Relaxed structures: MgBiO3

Biaxial strain was applied to MgBiO3 in the (10-10) plane. Positive strain is tensile. Indices refer to the conventional cell of the ordered crystal (R-3). The atoms and the rest of the lattice relaxed, so that the only stress is the imposed one.

MgBiO3 (R-3), relaxed in BEEF-vdW (VASP):
{"group": "R-3", "cell": {"a": 5.646, "c": 15.345}, "sites": [["Bi", "3a", 0, 0, 0], ["Bi", "3b", 0, 0, 0.5], ["Mg", "6c", 0, 0, 0.1984], ["O", "18f", 0.0155, 0.7162, 0.9079]]}

MgBiO3 (R-3), relaxed in WC (GPAW):
{"group": "R-3", "cell": {"a": 5.574, "c": 15.099}, "sites": [["Bi", "3a", 0, 0, 0], ["Bi", "3b", 0, 0, 0.5], ["Mg", "6c", 0, 0, 0.1982], ["O", "18f", 0.0132, 0.297, 0.9082]]}

MgBiO3 (R-3), relaxed in r2SCAN+D4 (our DFT code):
{"group": "R-3", "cell": {"a": 5.555, "c": 15.004}, "sites": [["Bi", "3a", 0, 0, 0], ["Bi", "3b", 0, 0, 0.5], ["Mg", "6c", 0, 0, 0.1989], ["O", "18f", 0.016, 0.2987, 0.9089]]}

MgBiO3 (R-3), relaxed in HISS (our DFT code):
{"group": "R-3", "cell": {"a": 5.53, "c": 14.82}, "sites": [["Bi", "3a", 0, 0, 0], ["Bi", "3b", 0, 0, 0.5], ["Mg", "6c", 0, 0, 0.2004], ["O", "18f", 0.0149, 0.7189, 0.9103]]}

MgBiO3 (R-3), relaxed in LDA (CP2K):
{"group": "R-3", "cell": {"a": 5.569, "c": 15.034}, "sites": [["Bi", "3a", 0, 0, 0], ["Bi", "3b", 0, 0, 0.5], ["Mg", "6c", 0, 0, 0.2], ["O", "18f", 0.0131, 0.7172, 0.9069]]}

MgBiO3 (R-3), -2% biaxial strain in the (10-10) plane, relaxed in HSE06 (our DFT code):
{"group": "P-1", "cell": {"a": 5.444, "b": 5.592, "c": 5.822, "alpha": 61.93, "beta": 62.13, "gamma": 60.88}, "sites": [["Bi", "1a", 0, 0, 0], ["Bi", "1h", 0.5, 0.5, 0.5], ["Mg", "2i", 0.2029, 0.2006, 0.3967], ["O", "2i", 0.0759, 0.8082, 0.7297], ["O", "2i", 0.1913, 0.6125, 0.2683], ["O", "2i", 0.3916, 0.0757, 0.7287]]}

MgBiO3 (R-3), -2% biaxial strain in the (10-10) plane, relaxed in PBEsol (our DFT code):
{"group": "P-1", "cell": {"a": 5.46, "b": 5.61, "c": 5.868, "alpha": 62.1, "beta": 62.28, "gamma": 60.89}, "sites": [["Bi", "1a", 0, 0, 0], ["Bi", "1h", 0.5, 0.5, 0.5], ["Mg", "2i", 0.2015, 0.1996, 0.4003], ["O", "2i", 0.0791, 0.8078, 0.7255], ["O", "2i", 0.1909, 0.6108, 0.2725], ["O", "2i", 0.3936, 0.0782, 0.725]]}

MgBiO3 (R-3), -2% biaxial strain in the (10-10) plane, relaxed in r2SCAN (our DFT code):
{"group": "P-1", "cell": {"a": 5.457, "b": 5.606, "c": 5.852, "alpha": 62.01, "beta": 62.21, "gamma": 60.88}, "sites": [["Bi", "1a", 0, 0, 0], ["Bi", "1h", 0.5, 0.5, 0.5], ["Mg", "2i", 0.2022, 0.2, 0.3987], ["O", "2i", 0.0761, 0.8084, 0.7275], ["O", "2i", 0.1908, 0.6106, 0.2704], ["O", "2i", 0.3936, 0.0757, 0.7267]]}

MgBiO3 (R-3), -2% biaxial strain in the (10-10) plane, relaxed in BEEF-vdW (VASP):
{"group": "P-1", "cell": {"a": 5.533, "b": 5.679, "c": 5.958, "alpha": 62.13, "beta": 62.33, "gamma": 60.85}, "sites": [["Bi", "1a", 0, 0, 0], ["Bi", "1h", 0.5, 0.5, 0.5], ["Mg", "2i", 0.202, 0.1997, 0.3995], ["O", "2i", 0.0766, 0.8078, 0.7257], ["O", "2i", 0.1917, 0.6087, 0.2725], ["O", "2i", 0.3948, 0.0765, 0.7245]]}

MgBiO3 (R-3), -2% biaxial strain in the (10-10) plane, relaxed in r2SCAN+D4 (our DFT code):
{"group": "P-1", "cell": {"a": 5.444, "b": 5.593, "c": 5.836, "alpha": 62.0, "beta": 62.2, "gamma": 60.89}, "sites": [["Bi", "1a", 0, 0, 0], ["Bi", "1h", 0.5, 0.5, 0.5], ["Mg", "2i", 0.2024, 0.2003, 0.398], ["O", "2i", 0.0758, 0.8081, 0.7279], ["O", "2i", 0.1912, 0.6101, 0.2699], ["O", "2i", 0.394, 0.0753, 0.7272]]}

MgBiO3 (R-3), -2% biaxial strain in the (10-10) plane, relaxed in HISS (our DFT code):
{"group": "P-1", "cell": {"a": 5.421, "b": 5.568, "c": 5.777, "alpha": 61.81, "beta": 62.02, "gamma": 60.88}, "sites": [["Bi", "1a", 0, 0, 0], ["Bi", "1h", 0.5, 0.5, 0.5], ["Mg", "2i", 0.2041, 0.2018, 0.3934], ["O", "2i", 0.0751, 0.8084, 0.7318], ["O", "2i", 0.1913, 0.614, 0.2663], ["O", "2i", 0.3901, 0.0752, 0.7306]]}

MgBiO3 (R-3), -2% biaxial strain in the (10-10) plane, relaxed in LDA (CP2K):
{"group": "P-1", "cell": {"a": 5.459, "b": 5.607, "c": 5.846, "alpha": 61.99, "beta": 62.17, "gamma": 60.88}, "sites": [["Bi", "1a", 0, 0, 0], ["Bi", "1h", 0.5, 0.5, 0.5], ["Mg", "2i", 0.2042, 0.2015, 0.3939], ["O", "2i", 0.0806, 0.8097, 0.7224], ["O", "2i", 0.1892, 0.6111, 0.2756], ["O", "2i", 0.393, 0.08, 0.7218]]}

MgBiO3 (R-3), -1% biaxial strain in the (10-10) plane, relaxed in HSE06 (our DFT code):
{"group": "P-1", "cell": {"a": 5.499, "b": 5.572, "c": 5.875, "alpha": 61.99, "beta": 62.1, "gamma": 60.43}, "sites": [["Bi", "1a", 0, 0, 0], ["Bi", "1h", 0.5, 0.5, 0.5], ["Mg", "2i", 0.201, 0.1999, 0.3995], ["O", "2i", 0.0756, 0.8084, 0.7292], ["O", "2i", 0.1914, 0.6126, 0.2699], ["O", "2i", 0.3894, 0.0755, 0.7288]]}

MgBiO3 (R-3), -1% biaxial strain in the (10-10) plane, relaxed in PBEsol (our DFT code):
{"group": "P-1", "cell": {"a": 5.515, "b": 5.589, "c": 5.922, "alpha": 62.16, "beta": 62.25, "gamma": 60.44}, "sites": [["Bi", "1a", 0, 0, 0], ["Bi", "1h", 0.5, 0.5, 0.5], ["Mg", "2i", 0.1997, 0.1987, 0.4033], ["O", "2i", 0.0786, 0.808, 0.7249], ["O", "2i", 0.1913, 0.6108, 0.2743], ["O", "2i", 0.3914, 0.0782, 0.7247]]}

MgBiO3 (R-3), -1% biaxial strain in the (10-10) plane, relaxed in r2SCAN (our DFT code):
{"group": "P-1", "cell": {"a": 5.513, "b": 5.586, "c": 5.904, "alpha": 62.08, "beta": 62.17, "gamma": 60.43}, "sites": [["Bi", "1a", 0, 0, 0], ["Bi", "1h", 0.5, 0.5, 0.5], ["Mg", "2i", 0.2003, 0.1993, 0.4015], ["O", "2i", 0.0757, 0.8086, 0.727], ["O", "2i", 0.191, 0.6106, 0.2721], ["O", "2i", 0.3915, 0.0755, 0.7266]]}

MgBiO3 (R-3), -1% biaxial strain in the (10-10) plane, relaxed in BEEF-vdW (VASP):
{"group": "P-1", "cell": {"a": 5.589, "b": 5.661, "c": 6.012, "alpha": 62.2, "beta": 62.3, "gamma": 60.42}, "sites": [["Bi", "1a", 0, 0, 0], ["Bi", "1h", 0.5, 0.5, 0.5], ["Mg", "2i", 0.2, 0.1989, 0.4024], ["O", "2i", 0.0765, 0.8081, 0.7248], ["O", "2i", 0.1916, 0.6087, 0.2744], ["O", "2i", 0.3931, 0.0764, 0.7243]]}

MgBiO3 (R-3), -1% biaxial strain in the (10-10) plane, relaxed in r2SCAN+D4 (our DFT code):
{"group": "P-1", "cell": {"a": 5.499, "b": 5.573, "c": 5.888, "alpha": 62.06, "beta": 62.16, "gamma": 60.44}, "sites": [["Bi", "1a", 0, 0, 0], ["Bi", "1h", 0.5, 0.5, 0.5], ["Mg", "2i", 0.2006, 0.1995, 0.4008], ["O", "2i", 0.0753, 0.8083, 0.7274], ["O", "2i", 0.1914, 0.6102, 0.2716], ["O", "2i", 0.3919, 0.0751, 0.7271]]}

MgBiO3 (R-3), -1% biaxial strain in the (10-10) plane, relaxed in HISS (our DFT code):
{"group": "P-1", "cell": {"a": 5.476, "b": 5.548, "c": 5.829, "alpha": 61.88, "beta": 61.98, "gamma": 60.43}, "sites": [["Bi", "1a", 0, 0, 0], ["Bi", "1h", 0.5, 0.5, 0.5], ["Mg", "2i", 0.2022, 0.201, 0.3961], ["O", "2i", 0.0749, 0.8085, 0.7314], ["O", "2i", 0.1914, 0.6142, 0.2677], ["O", "2i", 0.3878, 0.0748, 0.7309]]}

MgBiO3 (R-3), -1% biaxial strain in the (10-10) plane, relaxed in LDA (CP2K):
{"group": "P-1", "cell": {"a": 5.514, "b": 5.586, "c": 5.899, "alpha": 62.05, "beta": 62.14, "gamma": 60.43}, "sites": [["Bi", "1a", 0, 0, 0], ["Bi", "1h", 0.5, 0.5, 0.5], ["Mg", "2i", 0.201, 0.2004, 0.3986], ["O", "2i", 0.0802, 0.8101, 0.7215], ["O", "2i", 0.1891, 0.6111, 0.2778], ["O", "2i", 0.3911, 0.0797, 0.7213]]}

MgBiO3 (R-3), +1% biaxial strain in the (10-10) plane, relaxed in HSE06 (our DFT code):
{"group": "P-1", "cell": {"a": 5.54, "b": 5.54, "c": 5.956, "alpha": 62.57, "beta": 62.57, "gamma": 60.85}, "sites": [["Bi", "1a", 0, 0, 0], ["Bi", "1h", 0.5, 0.5, 0.5], ["Mg", "2i", 0.1977, 0.1988, 0.4046], ["O", "2i", 0.0756, 0.3877, 0.7281], ["O", "2i", 0.1915, 0.9232, 0.2725], ["O", "2i", 0.3852, 0.8107, 0.7285]]}

MgBiO3 (R-3), +1% biaxial strain in the (10-10) plane, relaxed in PBEsol (our DFT code):
{"group": "P-1", "cell": {"a": 5.556, "b": 5.556, "c": 6.003, "alpha": 62.74, "beta": 62.74, "gamma": 60.85}, "sites": [["Bi", "1a", 0, 0, 0], ["Bi", "1h", 0.5, 0.5, 0.5], ["Mg", "2i", 0.1974, 0.1964, 0.4087], ["O", "2i", 0.0801, 0.8078, 0.7228], ["O", "2i", 0.1894, 0.6128, 0.2765], ["O", "2i", 0.3899, 0.0784, 0.7234]]}

MgBiO3 (R-3), +1% biaxial strain in the (10-10) plane, relaxed in r2SCAN (our DFT code):
{"group": "P-1", "cell": {"a": 5.553, "b": 5.553, "c": 5.986, "alpha": 62.65, "beta": 62.65, "gamma": 60.84}, "sites": [["Bi", "1a", 0, 0, 0], ["Bi", "1h", 0.5, 0.5, 0.5], ["Mg", "2i", 0.1982, 0.1971, 0.4066], ["O", "2i", 0.0771, 0.8086, 0.7249], ["O", "2i", 0.1889, 0.6127, 0.2741], ["O", "2i", 0.3899, 0.0756, 0.7256]]}

MgBiO3 (R-3), +1% biaxial strain in the (10-10) plane, relaxed in BEEF-vdW (VASP):
{"group": "P-1", "cell": {"a": 5.633, "b": 5.633, "c": 6.096, "alpha": 62.75, "beta": 62.75, "gamma": 60.81}, "sites": [["Bi", "1a", 0, 0, 0], ["Bi", "1h", 0.5, 0.5, 0.5], ["Mg", "2i", 0.1978, 0.1967, 0.4076], ["O", "2i", 0.0781, 0.8082, 0.7222], ["O", "2i", 0.1898, 0.6102, 0.2768], ["O", "2i", 0.392, 0.0769, 0.7227]]}

MgBiO3 (R-3), +1% biaxial strain in the (10-10) plane, relaxed in r2SCAN+D4 (our DFT code):
{"group": "P-1", "cell": {"a": 5.54, "b": 5.54, "c": 5.97, "alpha": 62.64, "beta": 62.64, "gamma": 60.85}, "sites": [["Bi", "1a", 0, 0, 0], ["Bi", "1h", 0.5, 0.5, 0.5], ["Mg", "2i", 0.1985, 0.1973, 0.4058], ["O", "2i", 0.0766, 0.8082, 0.7254], ["O", "2i", 0.1893, 0.6123, 0.2736], ["O", "2i", 0.3904, 0.075, 0.7262]]}

MgBiO3 (R-3), +1% biaxial strain in the (10-10) plane, relaxed in HISS (our DFT code):
{"group": "P-1", "cell": {"a": 5.515, "b": 5.515, "c": 5.909, "alpha": 62.47, "beta": 62.47, "gamma": 60.87}, "sites": [["Bi", "1a", 0, 0, 0], ["Bi", "1h", 0.5, 0.5, 0.5], ["Mg", "2i", 0.2001, 0.1989, 0.401], ["O", "2i", 0.076, 0.8085, 0.7299], ["O", "2i", 0.1893, 0.6165, 0.269], ["O", "2i", 0.386, 0.0748, 0.7306]]}

MgBiO3 (R-3), +1% biaxial strain in the (10-10) plane, relaxed in LDA (CP2K):
{"group": "P-1", "cell": {"a": 5.555, "b": 5.555, "c": 5.98, "alpha": 62.62, "beta": 62.62, "gamma": 60.84}, "sites": [["Bi", "1a", 0, 0, 0], ["Bi", "1h", 0.5, 0.5, 0.5], ["Mg", "2i", 0.1995, 0.1984, 0.4029], ["O", "2i", 0.0818, 0.8098, 0.7192], ["O", "2i", 0.1874, 0.6129, 0.28], ["O", "2i", 0.3898, 0.08, 0.7198]]}

MgBiO3 (R-3), +2% biaxial strain in the (10-10) plane, relaxed in HSE06 (our DFT code):
{"group": "P-1", "cell": {"a": 5.527, "b": 5.528, "c": 5.986, "alpha": 63.06, "beta": 63.06, "gamma": 61.67}, "sites": [["Bi", "1a", 0, 0, 0], ["Bi", "1h", 0.5, 0.5, 0.5], ["Mg", "2i", 0.1981, 0.1962, 0.4071], ["O", "2i", 0.0779, 0.8084, 0.7265], ["O", "2i", 0.1873, 0.6169, 0.2718], ["O", "2i", 0.388, 0.0759, 0.7274]]}

MgBiO3 (R-3), +2% biaxial strain in the (10-10) plane, relaxed in PBEsol (our DFT code):
{"group": "P-1", "cell": {"a": 5.543, "b": 5.543, "c": 6.033, "alpha": 63.23, "beta": 63.23, "gamma": 61.67}, "sites": [["Bi", "1a", 0, 0, 0], ["Bi", "1h", 0.5, 0.5, 0.5], ["Mg", "2i", 0.1967, 0.1949, 0.4113], ["O", "2i", 0.0818, 0.8073, 0.7214], ["O", "2i", 0.1872, 0.6148, 0.2773], ["O", "2i", 0.3905, 0.0787, 0.7225]]}

MgBiO3 (R-3), +2% biaxial strain in the (10-10) plane, relaxed in r2SCAN (our DFT code):
{"group": "P-1", "cell": {"a": 5.54, "b": 5.541, "c": 6.016, "alpha": 63.14, "beta": 63.14, "gamma": 61.67}, "sites": [["Bi", "1a", 0, 0, 0], ["Bi", "1h", 0.5, 0.5, 0.5], ["Mg", "2i", 0.1975, 0.1955, 0.4092], ["O", "2i", 0.0785, 0.8085, 0.7236], ["O", "2i", 0.1868, 0.6147, 0.2747], ["O", "2i", 0.3904, 0.0759, 0.7248]]}

MgBiO3 (R-3), +2% biaxial strain in the (10-10) plane, relaxed in BEEF-vdW (VASP):
{"group": "P-1", "cell": {"a": 5.623, "b": 5.624, "c": 6.128, "alpha": 63.22, "beta": 63.22, "gamma": 61.6}, "sites": [["Bi", "1a", 0, 0, 0], ["Bi", "1h", 0.5, 0.5, 0.5], ["Mg", "2i", 0.197, 0.1949, 0.4108], ["O", "2i", 0.0796, 0.8082, 0.7205], ["O", "2i", 0.1879, 0.6117, 0.2778], ["O", "2i", 0.3925, 0.0775, 0.7213]]}

MgBiO3 (R-3), +2% biaxial strain in the (10-10) plane, relaxed in WC (GPAW):
{"group": "P-1", "cell": {"a": 5.545, "b": 5.545, "c": 6.031, "alpha": 63.21, "beta": 63.21, "gamma": 61.68}, "sites": [["Bi", "1a", 0, 0, 0], ["Bi", "1h", 0.5, 0.5, 0.5], ["Mg", "2i", 0.1969, 0.1951, 0.4108], ["O", "2i", 0.0819, 0.8072, 0.722], ["O", "2i", 0.1874, 0.6153, 0.2768], ["O", "2i", 0.39, 0.0789, 0.723]]}

MgBiO3 (R-3), +2% biaxial strain in the (10-10) plane, relaxed in HISS (our DFT code):
{"group": "P-1", "cell": {"a": 5.501, "b": 5.502, "c": 5.938, "alpha": 62.96, "beta": 62.96, "gamma": 61.69}, "sites": [["Bi", "1a", 0, 0, 0], ["Bi", "1h", 0.5, 0.5, 0.5], ["Mg", "2i", 0.1995, 0.1974, 0.4033], ["O", "2i", 0.0771, 0.8085, 0.729], ["O", "2i", 0.1873, 0.6187, 0.2691], ["O", "2i", 0.3863, 0.0751, 0.7301]]}

MgBiO3 (R-3), +2% biaxial strain in the (10-10) plane, relaxed in LDA (CP2K):
{"group": "P-1", "cell": {"a": 5.543, "b": 5.543, "c": 6.01, "alpha": 63.12, "beta": 63.12, "gamma": 61.66}, "sites": [["Bi", "1a", 0, 0, 0], ["Bi", "1h", 0.5, 0.5, 0.5], ["Mg", "2i", 0.1989, 0.1962, 0.4061], ["O", "2i", 0.0836, 0.8094, 0.7176], ["O", "2i", 0.1852, 0.6146, 0.2811], ["O", "2i", 0.3905, 0.0805, 0.7186]]}

MgBiO3 (R-3), +2% biaxial strain in the (10-10) plane, other dimensions held, relaxed in HSE06 (our DFT code):
{"group": "P-1", "cell": {"a": 5.583, "b": 5.583, "c": 6.012, "alpha": 62.63, "beta": 62.63, "gamma": 60.99}, "sites": [["Bi", "1a", 0, 0, 0], ["Bi", "1h", 0.5, 0.5, 0.5], ["Mg", "2i", 0.1969, 0.1979, 0.4067], ["O", "2i", 0.0773, 0.3862, 0.7266], ["O", "2i", 0.1902, 0.9219, 0.2738], ["O", "2i", 0.3834, 0.8121, 0.7273]]}

MgBiO3 (R-3), +2% biaxial strain in the (10-10) plane, other dimensions held, relaxed in PBEsol (our DFT code):
{"group": "P-1", "cell": {"a": 5.599, "b": 5.599, "c": 6.06, "alpha": 62.79, "beta": 62.79, "gamma": 60.99}, "sites": [["Bi", "1a", 0, 0, 0], ["Bi", "1h", 0.5, 0.5, 0.5], ["Mg", "2i", 0.1956, 0.1965, 0.411], ["O", "2i", 0.0803, 0.3887, 0.7214], ["O", "2i", 0.191, 0.9182, 0.279], ["O", "2i", 0.3856, 0.812, 0.7217]]}

MgBiO3 (R-3), +2% biaxial strain in the (10-10) plane, other dimensions held, relaxed in r2SCAN (our DFT code):
{"group": "P-1", "cell": {"a": 5.596, "b": 5.596, "c": 6.042, "alpha": 62.71, "beta": 62.71, "gamma": 60.99}, "sites": [["Bi", "1a", 0, 0, 0], ["Bi", "1h", 0.5, 0.5, 0.5], ["Mg", "2i", 0.1963, 0.1973, 0.4086], ["O", "2i", 0.0773, 0.3887, 0.7238], ["O", "2i", 0.1901, 0.9214, 0.2767], ["O", "2i", 0.3858, 0.8125, 0.7244]]}

MgBiO3 (R-3), +2% biaxial strain in the (10-10) plane, other dimensions held, relaxed in BEEF-vdW (VASP):
{"group": "P-1", "cell": {"a": 5.674, "b": 5.674, "c": 6.152, "alpha": 62.84, "beta": 62.84, "gamma": 60.99}, "sites": [["Bi", "1a", 0, 0, 0], ["Bi", "1h", 0.5, 0.5, 0.5], ["Mg", "2i", 0.1956, 0.1967, 0.4105], ["O", "2i", 0.0786, 0.3912, 0.7205], ["O", "2i", 0.1906, 0.9204, 0.2798], ["O", "2i", 0.3887, 0.8116, 0.7213]]}

MgBiO3 (R-3), +2% biaxial strain in the (10-10) plane, other dimensions held, relaxed in HISS (our DFT code):
{"group": "P-1", "cell": {"a": 5.559, "b": 5.559, "c": 5.964, "alpha": 62.52, "beta": 62.52, "gamma": 60.99}, "sites": [["Bi", "1a", 0, 0, 0], ["Bi", "1h", 0.5, 0.5, 0.5], ["Mg", "2i", 0.1981, 0.1992, 0.4029], ["O", "2i", 0.0766, 0.3843, 0.7293], ["O", "2i", 0.1902, 0.9227, 0.2711], ["O", "2i", 0.3816, 0.812, 0.7301]]}

MgBiO3 (R-3), +2% biaxial strain in the (10-10) plane, other dimensions held, relaxed in LDA (CP2K):
{"group": "P-1", "cell": {"a": 5.598, "b": 5.598, "c": 6.037, "alpha": 62.68, "beta": 62.68, "gamma": 60.99}, "sites": [["Bi", "1a", 0, 0, 0], ["Bi", "1h", 0.5, 0.5, 0.5], ["Mg", "2i", 0.1969, 0.1985, 0.4059], ["O", "2i", 0.0819, 0.3888, 0.7175], ["O", "2i", 0.1889, 0.9165, 0.2829], ["O", "2i", 0.3859, 0.8139, 0.718]]}
